Relaxed structures: Fm-3m LaSb(100) on Cmcm TiSi2(010)

5 cells of LaSb(100) on 9 of TiSi2(010), with [031] along [100]; the film is strained by +3.4% and +2.2% in the plane and −0.5% along its normal. The learned potential PET-MAD placed the film on the substrate, for up to three pairs of terminations. DFT then relaxed up to 6 Å on each side of the interface, with the rest of the substrate held and the rest of the film rigid, and the same atoms of each slab alone.

The interface (20 La, 20 Sb, 72 Si and 36 Ti atoms), relaxed in r2SCAN+rVV10:
148
Lattice="10.5672 0 0 0 10.6902 0 0 0 38.4" pbc="T T F"
Si 3.518 0.892 7.377
Si 7.04 0.892 7.377
Si 10.563 0.892 7.377
Si 1.759 2.679 7.393
Si 5.282 2.679 7.393
Si 8.804 2.679 7.393
Si 3.518 4.456 7.377
Si 7.04 4.456 7.377
Si 10.563 4.456 7.377
Si 1.759 6.242 7.393
Si 5.282 6.242 7.393
Si 8.804 6.242 7.393
Si 3.518 8.019 7.377
Si 7.04 8.019 7.377
Si 10.563 8.019 7.377
Si 1.759 9.806 7.393
Si 5.282 9.806 7.393
Si 8.804 9.806 7.393
Ti 1.759 0.892 9.407
Ti 5.281 0.892 9.407
Ti 8.803 0.892 9.407
Ti 1.759 4.455 9.407
Ti 5.281 4.455 9.407
Ti 8.803 4.455 9.407
Ti 1.759 8.019 9.407
Ti 5.281 8.019 9.407
Ti 8.803 8.019 9.407
Si 3.52 2.674 9.894
Si 7.042 2.674 9.894
Si 10.564 2.674 9.894
Si 3.52 6.238 9.894
Si 7.042 6.238 9.894
Si 10.564 6.238 9.894
Si 3.52 9.801 9.894
Si 7.042 9.801 9.894
Si 10.564 9.801 9.894
Si 0 0.89 11.511
Si 3.522 0.89 11.511
Si 7.044 0.89 11.511
Si 0 4.454 11.511
Si 3.522 4.454 11.511
Si 7.044 4.454 11.511
Si 0 8.017 11.511
Si 3.522 8.017 11.511
Si 7.044 8.017 11.511
Ti 1.761 2.673 12.131
Ti 5.284 2.673 12.131
Ti 8.806 2.673 12.131
Ti 1.761 6.236 12.131
Ti 5.284 6.236 12.131
Ti 8.806 6.236 12.131
Ti 1.761 9.799 12.131
Ti 5.284 9.799 12.131
Ti 8.806 9.799 12.131
Si 1.762 0.889 14.104
Si 5.285 0.894 14.098
Si 8.805 0.888 14.103
Si 0 2.673 14.115
Si 3.523 2.67 14.112
Si 7.044 2.675 14.112
Si 1.762 4.457 14.103
Si 5.282 4.451 14.098
Si 8.806 4.456 14.104
Si 0 6.237 14.127
Si 3.519 6.236 14.12
Si 7.044 6.231 14.118
Si 1.761 8.018 14.114
Si 5.284 8.018 14.099
Si 8.806 8.017 14.114
Si -0.001 9.799 14.127
Si 3.523 9.805 14.118
Si 7.048 9.8 14.12
Ti 3.535 0.891 16.073
Ti 7.039 0.893 16.085
Ti 10.564 0.882 16.069
Ti 0.003 4.463 16.069
Ti 3.527 4.452 16.085
Ti 7.032 4.454 16.073
Ti 0 8.018 16.098
Ti 3.516 8.018 16.099
Ti 7.051 8.018 16.099
Si 1.787 2.667 16.721
Si 8.78 2.678 16.72
Si 5.278 6.186 16.72
Si 5.289 9.85 16.72
Si 5.283 2.672 16.755
Si 1.778 6.232 16.82
Si 8.802 6.218 16.759
Si 1.765 9.818 16.76
Si 8.788 9.803 16.82
Si 5.283 8.018 18.148
Si 1.726 0.869 18.448
Si 5.405 0.899 18.394
Si 5.161 4.446 18.394
Si 8.841 4.476 18.448
Si 8.822 7.93 18.41
Si 1.744 8.105 18.41
Si 8.748 0.931 18.487
Ti 0 2.673 18.534
Si 1.818 4.415 18.488
Ti 3.516 2.583 18.761
Ti 7.05 2.762 18.761
Ti 0.06 6.204 18.784
Ti 10.506 9.831 18.784
Ti 6.956 6.173 18.863
Ti 3.483 6.327 18.859
Ti 7.084 9.709 18.86
Ti 3.611 9.862 18.863
Sb 5.282 8.018 20.902
La 10.565 2.673 21.158
Sb 3.093 1.356 21.304
Sb 7.472 3.99 21.304
Sb 1.269 5.807 21.324
Sb 9.295 10.23 21.324
La 6.19 0.789 21.458
La 4.374 4.557 21.458
La 8.676 7.135 21.479
La 1.888 8.902 21.479
Sb 10.565 2.674 24.497
La 3.146 1.573 24.59
La 7.417 3.775 24.59
La 1.081 5.855 24.596
La 5.281 8.019 24.596
La 9.482 10.183 24.596
Sb 6.331 0.532 24.652
Sb 4.232 4.816 24.651
Sb 8.443 6.956 24.66
Sb 2.12 9.082 24.66
Sb 3.163 1.605 27.817
Sb 7.39 3.743 27.817
Sb 1.05 5.881 27.817
Sb 5.276 8.019 27.817
Sb 9.503 10.157 27.817
La 6.342 0.537 27.872
La 0.002 2.675 27.872
La 4.229 4.814 27.872
La 8.456 6.951 27.872
La 2.116 9.09 27.872
La 3.167 1.607 30.945
La 7.394 3.745 30.945
La 1.054 5.884 30.945
La 5.281 8.022 30.945
La 9.508 10.16 30.945
Sb 6.339 0.533 31.118
Sb 10.566 2.671 31.118
Sb 4.226 4.809 31.118
Sb 8.452 6.947 31.118
Sb 2.112 9.085 31.118

The strained slab of Fm-3m LaSb(100) alone (20 La and 20 Sb atoms), relaxed in r2SCAN+rVV10:
40
Lattice="10.5672 0 0 0 10.6902 0 0 0 23.04" pbc="T T F"
Sb 3.164 1.605 6.621
Sb 7.39 3.743 6.621
Sb 1.05 5.881 6.621
Sb 5.277 8.019 6.621
Sb 9.504 10.157 6.621
La 6.333 0.537 6.761
La 10.56 2.675 6.761
La 4.22 4.813 6.761
La 8.447 6.951 6.761
La 2.107 9.089 6.761
Sb 6.334 0.536 9.92
La 3.165 1.604 9.874
Sb 10.561 2.674 9.92
La 7.392 3.742 9.874
Sb 4.221 4.812 9.92
La 1.051 5.88 9.874
Sb 8.448 6.95 9.92
La 5.278 8.018 9.874
Sb 2.107 9.088 9.92
La 9.505 10.156 9.874
Sb 3.161 1.602 13.118
Sb 7.388 3.74 13.118
Sb 1.047 5.878 13.118
Sb 5.274 8.016 13.118
Sb 9.501 10.154 13.118
La 6.34 0.535 13.173
La 0 2.673 13.173
La 4.227 4.811 13.173
La 8.454 6.949 13.173
La 2.113 9.087 13.173
La 3.165 1.605 16.247
La 7.392 3.743 16.247
La 1.052 5.881 16.247
La 5.278 8.019 16.247
La 9.505 10.157 16.247
Sb 6.337 0.531 16.42
Sb 10.563 2.669 16.42
Sb 4.223 4.807 16.42
Sb 8.45 6.945 16.42
Sb 2.11 9.083 16.42

The interface (20 La, 20 Sb, 72 Si and 36 Ti atoms), relaxed in r2SCAN+rVV10:
148
Lattice="10.5672 0 0 0 10.6902 0 0 0 38.4" pbc="T T F"
Si 1.762 0.889 7.154
Si 5.284 0.889 7.154
Si 8.807 0.889 7.154
Si 1.762 4.452 7.154
Si 5.284 4.452 7.154
Si 8.807 4.452 7.154
Si 1.762 8.015 7.154
Si 5.284 8.015 7.154
Si 8.807 8.015 7.154
Ti 0 2.671 7.744
Ti 3.522 2.671 7.744
Ti 7.045 2.671 7.744
Ti 0 6.235 7.744
Ti 3.522 6.235 7.744
Ti 7.045 6.235 7.744
Ti 0 9.798 7.744
Ti 3.522 9.798 7.744
Ti 7.045 9.798 7.744
Si 0.002 0.893 9.696
Si 3.525 0.893 9.696
Si 7.047 0.893 9.696
Si 1.763 2.675 9.718
Si 5.285 2.675 9.718
Si 8.807 2.675 9.718
Si 0.002 4.457 9.696
Si 3.525 4.457 9.696
Si 7.047 4.457 9.696
Si 1.763 6.238 9.718
Si 5.285 6.238 9.718
Si 8.807 6.238 9.718
Si 0.002 8.02 9.696
Si 3.525 8.02 9.696
Si 7.047 8.02 9.696
Si 1.763 9.801 9.718
Si 5.285 9.801 9.718
Si 8.807 9.801 9.718
Ti 1.761 0.891 11.713
Ti 5.284 0.891 11.713
Ti 8.806 0.891 11.713
Ti 1.761 4.454 11.713
Ti 5.284 4.454 11.713
Ti 8.806 4.454 11.713
Ti 1.761 8.018 11.713
Ti 5.284 8.018 11.713
Ti 8.806 8.018 11.713
Si 0 2.673 12.285
Si 3.522 2.673 12.285
Si 7.045 2.673 12.285
Si 0 6.236 12.285
Si 3.522 6.236 12.285
Si 7.045 6.236 12.285
Si 0 9.799 12.285
Si 3.522 9.799 12.285
Si 7.045 9.799 12.285
Si 0 0.891 13.862
Si 3.522 0.891 13.862
Si 7.045 0.891 13.862
Si 0 4.454 13.862
Si 3.522 4.454 13.862
Si 7.045 4.454 13.862
Si 0 8.018 13.862
Si 3.522 8.018 13.862
Si 7.045 8.018 13.862
Ti 1.761 9.8 14.403
Ti 1.762 2.677 14.459
Ti 5.289 2.678 14.454
Ti 8.799 2.675 14.452
Ti 1.76 6.232 14.458
Ti 5.29 6.233 14.451
Ti 8.801 6.231 14.452
Ti 5.285 9.798 14.454
Ti 8.805 9.802 14.454
Si 1.76 0.882 16.421
Si 1.762 8.027 16.421
Si 0.009 9.798 16.425
Si 3.512 9.802 16.425
Si 5.287 0.901 16.456
Si 8.808 0.895 16.465
Si 3.526 2.671 16.475
Si 7.046 2.67 16.497
Si 10.56 2.677 16.462
Si 1.762 4.455 16.462
Si 5.282 4.453 16.495
Si 8.809 4.456 16.495
Si 3.53 6.232 16.46
Si 7.043 6.239 16.494
Si 10.563 6.238 16.471
Si 5.282 8.014 16.463
Si 8.802 8.007 16.452
Si 7.045 9.8 16.46
Ti 3.518 0.846 18.366
Ti 0.038 0.885 18.365
Ti 7.047 4.456 18.401
Ti 3.486 8.023 18.364
Ti 0 8.06 18.364
Ti 7.002 0.915 18.506
Ti 10.547 4.412 18.506
Ti 3.546 4.502 18.507
Ti 7.088 7.996 18.5
Si 1.797 2.656 18.692
Si 1.727 6.253 18.683
Si 5.269 9.765 18.677
Si 8.819 9.836 18.686
Si 1.759 9.796 19.192
Si 5.278 2.659 19.324
Si 8.822 2.67 19.318
Si 5.274 6.245 19.31
Si 8.814 6.255 19.318
Sb 6.015 1.23 21.483
Sb 10.246 3.42 21.483
La 7.049 4.464 21.475
Sb 3.857 5.522 21.481
Sb 8.095 7.703 21.471
La 4.956 8.737 21.547
La 9.154 0.207 21.552
La 2.839 2.357 21.557
La 0.702 6.584 21.555
Sb 1.772 9.817 21.759
Sb 7.053 4.471 24.746
Sb 9.152 0.195 24.791
La 5.995 1.264 24.76
Sb 2.83 2.348 24.794
La 10.221 3.4 24.76
La 3.886 5.541 24.761
Sb 0.71 6.591 24.792
La 8.112 7.676 24.759
Sb 4.956 8.743 24.789
La 1.77 9.815 24.832
La 9.171 0.195 28.042
Sb 5.991 1.262 27.988
La 2.831 2.333 28.042
Sb 10.218 3.4 27.988
La 7.058 4.471 28.042
Sb 3.878 5.538 27.988
La 0.717 6.609 28.042
Sb 8.105 7.676 27.988
La 4.944 8.747 28.042
Sb 1.764 9.814 27.988
La 5.996 1.265 31.116
La 10.223 3.403 31.116
La 3.882 5.541 31.116
La 8.109 7.679 31.116
La 1.769 9.817 31.116
Sb 9.167 0.191 31.289
Sb 2.827 2.329 31.289
Sb 7.054 4.467 31.289
Sb 0.714 6.605 31.289
Sb 4.941 8.743 31.289

The interface (20 La, 20 Sb, 72 Si and 36 Ti atoms), relaxed in r2SCAN+rVV10:
148
Lattice="10.5672 0 0 0 10.6902 0 0 0 38.4" pbc="T T F"
Ti 3.519 0.891 7.349
Ti 7.042 0.891 7.349
Ti 10.564 0.891 7.349
Ti 3.519 4.454 7.349
Ti 7.042 4.454 7.349
Ti 10.564 4.454 7.349
Ti 3.519 8.017 7.349
Ti 7.042 8.017 7.349
Ti 10.564 8.017 7.349
Si 1.758 2.673 7.531
Si 5.28 2.673 7.531
Si 8.803 2.673 7.531
Si 1.758 6.236 7.531
Si 5.28 6.236 7.531
Si 8.803 6.236 7.531
Si 1.758 9.8 7.531
Si 5.28 9.8 7.531
Si 8.803 9.8 7.531
Si 1.76 0.889 9.26
Si 5.283 0.889 9.26
Si 8.805 0.889 9.26
Si 1.76 4.453 9.26
Si 5.283 4.453 9.26
Si 8.805 4.453 9.26
Si 1.76 8.016 9.26
Si 5.283 8.016 9.26
Si 8.805 8.016 9.26
Ti 0.001 2.67 9.928
Ti 3.523 2.67 9.928
Ti 7.045 2.67 9.928
Ti 0.001 6.234 9.928
Ti 3.523 6.234 9.928
Ti 7.045 6.234 9.928
Ti 0.001 9.797 9.928
Ti 3.523 9.797 9.928
Ti 7.045 9.797 9.928
Si 0 0.891 11.881
Si 3.522 0.891 11.881
Si 7.045 0.891 11.881
Si 1.761 2.673 11.889
Si 5.284 2.673 11.889
Si 8.806 2.673 11.889
Si 0 4.454 11.881
Si 3.522 4.454 11.881
Si 7.045 4.454 11.881
Si 1.761 6.236 11.889
Si 5.284 6.236 11.889
Si 8.806 6.236 11.889
Si 0 8.018 11.881
Si 3.522 8.018 11.881
Si 7.045 8.018 11.881
Si 1.761 9.799 11.889
Si 5.284 9.799 11.889
Si 8.806 9.799 11.889
Ti 1.761 0.891 13.868
Ti 5.284 0.891 13.868
Ti 8.806 0.891 13.868
Ti 1.761 4.454 13.868
Ti 5.284 4.454 13.868
Ti 8.806 4.454 13.868
Ti 1.761 8.018 13.868
Ti 5.284 8.018 13.868
Ti 8.806 8.018 13.868
Si 3.525 2.668 14.434
Si 10.563 2.671 14.443
Si 3.523 6.235 14.424
Si 7.048 6.224 14.45
Si 10.56 6.248 14.445
Si 3.518 9.806 14.433
Si 7.052 9.798 14.439
Si 10.566 9.796 14.447
Si 7.048 2.675 14.453
Si 3.529 0.896 16.041
Si 7.066 0.886 16.035
Si 10.549 0.887 16.041
Si 3.531 4.438 16.032
Si 10.565 4.463 16.02
Si 3.512 8.029 16.021
Si 7.042 8.005 16.026
Si 7.051 4.453 16.082
Si 0.001 8.026 16.074
Ti 5.288 9.797 16.513
Ti 1.75 2.664 16.579
Ti 8.832 2.697 16.648
Ti 1.768 6.239 16.598
Ti 5.271 6.236 16.638
Ti 8.81 6.238 16.619
Ti 5.317 2.639 16.692
Ti 1.753 9.844 16.672
Ti 8.78 9.764 16.668
Si 8.772 0.887 18.542
Si 3.508 2.669 18.55
Si 1.751 4.446 18.571
Si 0.043 6.229 18.602
Si 7.037 6.28 18.593
Si 1.78 8.026 18.572
Si 5.293 8.064 18.554
Si 3.57 9.776 18.561
Si 5.262 0.836 18.694
Si 0.042 2.687 18.689
Si 5.282 4.459 18.653
Si 8.826 4.487 18.708
Si 3.506 6.234 18.734
Si 8.826 7.996 18.731
Si 6.977 9.793 18.698
Si 10.541 9.793 18.747
Si 1.778 0.926 18.768
Si 7.068 2.7 18.833
La 6.889 5.117 21.349
La 0.516 7.641 21.311
La 4.953 9.607 21.332
Sb 1.834 0.085 21.384
Sb 5.905 2.034 21.363
La 2.656 3.321 21.362
Sb 9.983 4.329 21.441
Sb 3.749 6.463 21.363
Sb 8.053 8.615 21.356
La 9.252 1.117 21.452
La 1.701 0.022 24.599
La 5.912 2.143 24.596
Sb 2.732 3.233 24.622
La 10.112 4.316 24.616
Sb 6.932 5.359 24.63
La 3.78 6.429 24.588
Sb 0.632 7.511 24.617
La 8.032 8.542 24.59
Sb 4.865 9.623 24.609
Sb 9.082 1.069 24.654
Sb 1.673 0.013 27.812
Sb 5.9 2.151 27.812
Sb 10.127 4.289 27.812
Sb 3.787 6.427 27.812
Sb 8.014 8.565 27.812
La 9.08 1.084 27.867
La 2.74 3.222 27.867
La 6.966 5.36 27.867
La 0.626 7.498 27.867
La 4.853 9.636 27.867
La 1.678 0.016 30.94
La 5.905 2.154 30.94
La 10.132 4.292 30.94
La 3.791 6.43 30.94
La 8.018 8.568 30.94
Sb 9.076 1.08 31.113
Sb 2.736 3.218 31.113
Sb 6.963 5.356 31.113
Sb 0.623 7.494 31.113
Sb 4.849 9.632 31.113
